Relaxed point defects in LuZrW3C5 (Pmn21)

Each is one defect in a periodic cell, named by the atoms that it adds and removes. Nearby atoms may have rearranged, and its site needn't be the most stable one. Unless it was free, the lattice is the bulk crystal's, which may come from another functional.

Cu in place of one Lu atom (C40CuLu7W24Zr8), relaxed in r2SCAN:
80
Lattice="0 -13.6585 0 -6.1941 13.6585 5.3667 -6.1941 13.6585 -5.3667" pbc="T T T"
C -6.194 1.276 -3.634
W -6.194 5.441 -3.58
W -6.194 8.232 -3.583
C -6.194 12.43 -3.593
Lu -4.646 -2.714 -2.683
Zr -4.674 2.709 -2.742
Lu -7.743 10.944 -2.683
Zr -7.714 16.367 -2.742
C -3.097 -4.216 -1.772
W -3.105 -0.013 -1.794
C -6.194 4.181 -1.819
C -3.092 4.184 -1.802
C -6.194 6.823 -1.79
C -3.096 6.822 -1.791
C -9.291 9.443 -1.772
C -6.194 9.443 -1.771
W -9.283 13.646 -1.794
W -6.194 13.651 -1.785
C -9.296 17.842 -1.802
C -9.292 20.48 -1.791
W -1.544 -8.232 -0.891
W -1.546 -5.44 -0.893
C -4.648 -1.264 -0.876
C -1.555 -1.263 -0.879
C -4.638 1.244 -0.921
C -1.5 1.229 -0.883
W -7.745 5.417 -0.897
W -4.643 5.417 -0.897
W -7.741 8.214 -0.895
W -4.647 8.214 -0.895
C -10.834 12.396 -0.879
C -7.74 12.395 -0.876
C -10.888 14.887 -0.883
C -7.75 14.902 -0.921
W -10.844 19.085 -0.891
W -10.842 21.877 -0.893
Zr -3.097 -2.707 0.001
Zr 0 -2.697 0.001
Lu -6.194 2.709 0.001
Lu -3.045 2.708 0
Zr -9.291 10.951 0.001
Zr -6.194 10.953 -0.001
Lu -9.343 16.367 0
C -1.512 -9.438 0.892
C -1.547 -6.822 0.893
C -1.55 -4.188 0.877
W -4.643 0.014 0.895
W -1.548 0.015 0.894
C -7.75 4.205 0.921
C -4.638 4.205 0.921
C -7.741 6.826 0.897
C -4.648 6.826 0.897
C -7.743 9.464 0.876
C -4.646 9.464 0.876
W -10.841 13.674 0.894
W -7.745 13.672 0.895
C -10.876 17.879 0.892
C -10.841 20.495 0.893
C -10.839 23.129 0.877
W -3.099 -5.43 1.789
C -3.095 -1.242 1.769
C -6.194 1.271 1.823
C -3.095 1.27 1.805
W -6.194 5.426 1.788
W -3.098 5.43 1.79
W -9.289 8.229 1.789
W -6.194 8.226 1.788
C -9.293 12.417 1.769
C -6.194 12.419 1.768
C -9.294 14.929 1.805
W -9.29 19.088 1.79
Lu -4.646 -2.716 2.684
Zr -4.671 2.694 2.747
Lu -7.742 10.943 2.684
Zr -7.718 16.352 2.747
C -6.194 4.189 3.616
C -6.194 6.822 3.579
C -6.194 9.445 3.596
W -6.194 13.646 3.574
Cu -6.194 2.838 5.364

Cu in place of one Zr atom (C40CuLu8W24Zr7), relaxed in r2SCAN:
80
Lattice="0 -13.6585 0 -6.1941 13.6585 5.3667 -6.1941 13.6585 -5.3667" pbc="T T T"
C -6.194 1.267 -3.553
W -6.194 5.436 -3.58
W -6.194 8.222 -3.579
C -6.194 12.478 -3.636
Lu -4.675 -2.707 -2.736
Zr -4.645 2.71 -2.683
Lu -7.713 10.952 -2.736
Zr -7.743 16.369 -2.683
C -3.097 -4.205 -1.772
W -3.107 -0.002 -1.798
C -6.194 4.193 -1.806
C -3.098 4.195 -1.806
C -6.194 6.825 -1.789
C -3.099 6.824 -1.789
C -9.291 9.453 -1.772
C -6.194 9.455 -1.78
W -6.194 13.648 -1.769
W -9.281 13.656 -1.798
C -9.29 17.853 -1.806
C -9.289 20.483 -1.789
W -1.546 -8.232 -0.894
W -1.547 -5.442 -0.887
C -4.636 -1.274 -0.881
C -4.647 1.239 -0.913
C -1.555 1.236 -0.92
W -7.742 5.433 -0.898
W -4.646 5.433 -0.898
W -7.744 8.23 -0.894
W -4.644 8.23 -0.894
C -7.752 12.384 -0.881
C -10.833 14.895 -0.92
C -7.741 14.897 -0.913
W -10.843 19.085 -0.894
W -10.841 21.875 -0.887
C -1.505 -1.236 -0.848
C -10.883 12.422 -0.848
Lu 0 -10.953 0.001
Zr -3.027 -2.692 -0.003
Lu -6.194 2.716 -0.001
Lu -3.098 2.716 0
Zr -9.361 10.967 -0.003
Zr -6.194 10.957 -0.001
Lu -9.29 16.374 0
C -1.551 -9.448 0.913
C -1.546 -6.833 0.896
C -1.53 -4.222 0.861
W -4.647 0.009 0.894
W -1.554 0.013 0.895
C -7.741 4.218 0.913
C -4.647 4.218 0.913
C -7.743 6.836 0.897
C -4.645 6.836 0.897
C -7.748 9.474 0.885
C -4.64 9.474 0.885
W -10.834 13.672 0.895
W -7.741 13.667 0.894
C -10.837 17.869 0.913
C -10.843 20.484 0.896
C -10.858 23.095 0.861
W -3.098 -5.421 1.793
C -3.098 -1.242 1.767
C -6.194 1.275 1.806
C -3.097 1.275 1.806
W -6.194 5.441 1.79
W -3.098 5.44 1.791
W -9.29 8.238 1.793
W -6.194 8.243 1.78
C -9.29 12.417 1.767
C -6.194 12.414 1.783
C -9.291 14.933 1.806
W -9.29 19.099 1.791
Lu -4.672 -2.706 2.736
Zr -4.647 2.71 2.684
Lu -7.717 10.952 2.736
Zr -7.742 16.368 2.684
C -6.194 4.192 3.561
C -6.194 6.817 3.584
C -6.194 9.4 3.61
W -6.194 13.65 3.567
Cu -6.194 10.774 5.362

Cu in place of one W atom (C40CuLu8W23Zr8), relaxed in r2SCAN:
80
Lattice="0 -13.6585 0 -6.1941 13.6585 5.3667 -6.1941 13.6585 -5.3667" pbc="T T T"
Lu -6.191 2.735 -5.358
C -6.191 1.275 -3.554
W -6.191 5.578 -3.578
Cu -6.191 8.44 -3.568
C -6.191 12.401 -3.594
Lu -4.646 -2.743 -2.683
Zr -4.642 2.735 -2.683
Lu -7.736 10.916 -2.683
Zr -7.74 16.394 -2.683
C -3.097 -4.222 -1.776
W -3.095 -0.01 -1.792
C -6.191 4.215 -1.816
C -3.094 4.177 -1.805
C -9.269 6.837 -1.801
C -3.113 6.836 -1.801
C -9.285 9.437 -1.776
W -9.287 13.649 -1.792
W -6.191 13.649 -1.797
C -9.288 17.836 -1.805
C -6.191 6.738 -1.661
C -6.191 9.42 -1.693
W -1.562 -8.232 -0.907
W -1.577 -5.428 -0.895
C -4.645 -1.264 -0.883
C -1.539 -1.268 -0.873
C -4.64 1.239 -0.917
C -1.542 1.237 -0.907
W -7.729 5.424 -0.885
W -4.652 5.424 -0.885
W -7.72 8.214 -0.864
W -4.663 8.214 -0.863
C -10.842 12.391 -0.874
C -7.737 12.394 -0.882
C -10.84 14.895 -0.907
C -7.742 14.898 -0.917
W -10.82 19.085 -0.907
W -10.805 21.889 -0.895
Zr -3.104 -2.647 -0.001
Lu -6.191 2.711 -0.001
Lu -3.089 2.716 0.004
Zr -9.278 11.011 -0.001
Zr -6.191 10.98 0.022
Lu -9.293 16.374 0.004
C -1.662 -6.91 0.821
C -1.603 -4.213 0.844
C -10.72 20.407 0.821
C -10.779 23.103 0.844
C -1.538 -9.417 0.915
W -4.639 0.011 0.897
W -1.539 0.006 0.903
C -7.738 4.197 0.916
C -4.644 4.197 0.916
C -7.722 6.814 0.902
C -4.66 6.814 0.902
C -7.746 9.473 0.877
C -4.636 9.473 0.877
W -10.843 13.665 0.903
W -7.743 13.669 0.897
C -10.844 17.9 0.915
W -3.107 -5.422 1.755
C -3.087 -1.246 1.776
C -6.191 1.261 1.809
C -3.089 1.267 1.811
W -6.191 5.428 1.808
W -3.109 5.438 1.784
W -9.275 8.236 1.756
W -6.191 8.219 1.785
C -9.295 12.413 1.776
C -6.191 12.419 1.772
C -9.294 14.925 1.811
W -9.273 19.096 1.784
Lu -4.64 -2.708 2.687
Zr -4.643 2.711 2.686
Lu -7.742 10.95 2.687
Zr -7.739 16.369 2.686
C -6.191 4.178 3.567
C -6.191 6.847 3.572
C -6.191 9.444 3.615
W -6.191 13.644 3.585
Zr -6.191 10.929 5.357

Cu in place of one C atom (C39CuLu8W24Zr8), relaxed in r2SCAN:
80
Lattice="0 -13.6585 0 -6.1941 13.6585 5.3667 -6.1941 13.6585 -5.3667" pbc="T T T"
W -6.194 8.298 -3.806
W -6.194 5.389 -3.684
C -6.191 1.267 -3.553
C -6.191 12.415 -3.594
Lu -4.652 -2.72 -2.674
Zr -4.65 2.719 -2.68
Lu -7.73 10.94 -2.674
Zr -7.733 16.376 -2.68
C -3.059 -6.835 -1.771
C -3.076 -4.168 -1.759
W -3.106 -0.01 -1.79
C -3.084 4.16 -1.804
C -6.191 4.258 -1.801
Cu -6.186 6.98 -1.803
C -6.19 9.102 -1.772
C -9.306 9.491 -1.758
W -9.277 13.649 -1.789
W -6.191 13.637 -1.79
C -9.297 17.819 -1.802
C -9.321 20.482 -1.773
W -1.541 -8.243 -0.918
W -1.531 -5.436 -0.926
C -4.651 -1.267 -0.873
C -1.545 -1.242 -0.874
C -4.651 1.238 -0.912
C -1.546 1.231 -0.917
C -10.837 12.416 -0.873
C -7.732 12.392 -0.873
C -10.837 14.889 -0.916
C -7.732 14.896 -0.912
W -10.841 19.074 -0.918
W -10.851 21.882 -0.926
W -7.818 5.385 -0.847
W -4.562 5.385 -0.843
W -7.918 8.287 -0.78
W -4.462 8.287 -0.775
Zr -3.088 -2.661 0.011
Lu -6.191 2.72 -0.003
Lu -3.091 2.693 0.002
Zr -9.294 10.997 0.011
Zr -6.191 10.972 0.029
Lu -9.291 16.351 0.002
C -1.531 -6.83 0.834
C -10.853 20.488 0.833
C -1.545 -9.474 0.899
C -1.547 -4.143 0.853
W -4.644 0.009 0.89
W -1.543 0.013 0.909
C -7.759 4.198 0.925
C -4.624 4.198 0.926
C -7.785 6.835 0.932
C -4.595 6.835 0.934
C -7.764 9.502 0.914
C -4.618 9.504 0.916
W -10.84 13.671 0.91
W -7.738 13.667 0.891
C -10.837 17.843 0.9
C -10.836 23.173 0.854
W -3.08 -5.425 1.806
C -3.074 -1.246 1.788
C -6.191 1.26 1.796
C -3.086 1.259 1.813
W -6.191 5.443 1.798
W -3.087 5.433 1.802
W -9.302 8.233 1.804
W -6.191 8.239 1.813
C -9.308 12.412 1.788
C -6.191 12.411 1.753
C -9.296 14.918 1.813
W -9.294 19.091 1.801
Lu -4.639 -2.687 2.696
Zr -4.641 2.694 2.683
Lu -7.743 10.971 2.695
Zr -7.742 16.351 2.683
C -6.191 4.172 3.543
C -6.191 6.825 3.559
C -6.191 9.472 3.57
W -6.191 13.65 3.57
Lu -6.191 2.694 5.358
Zr -6.191 10.985 5.36
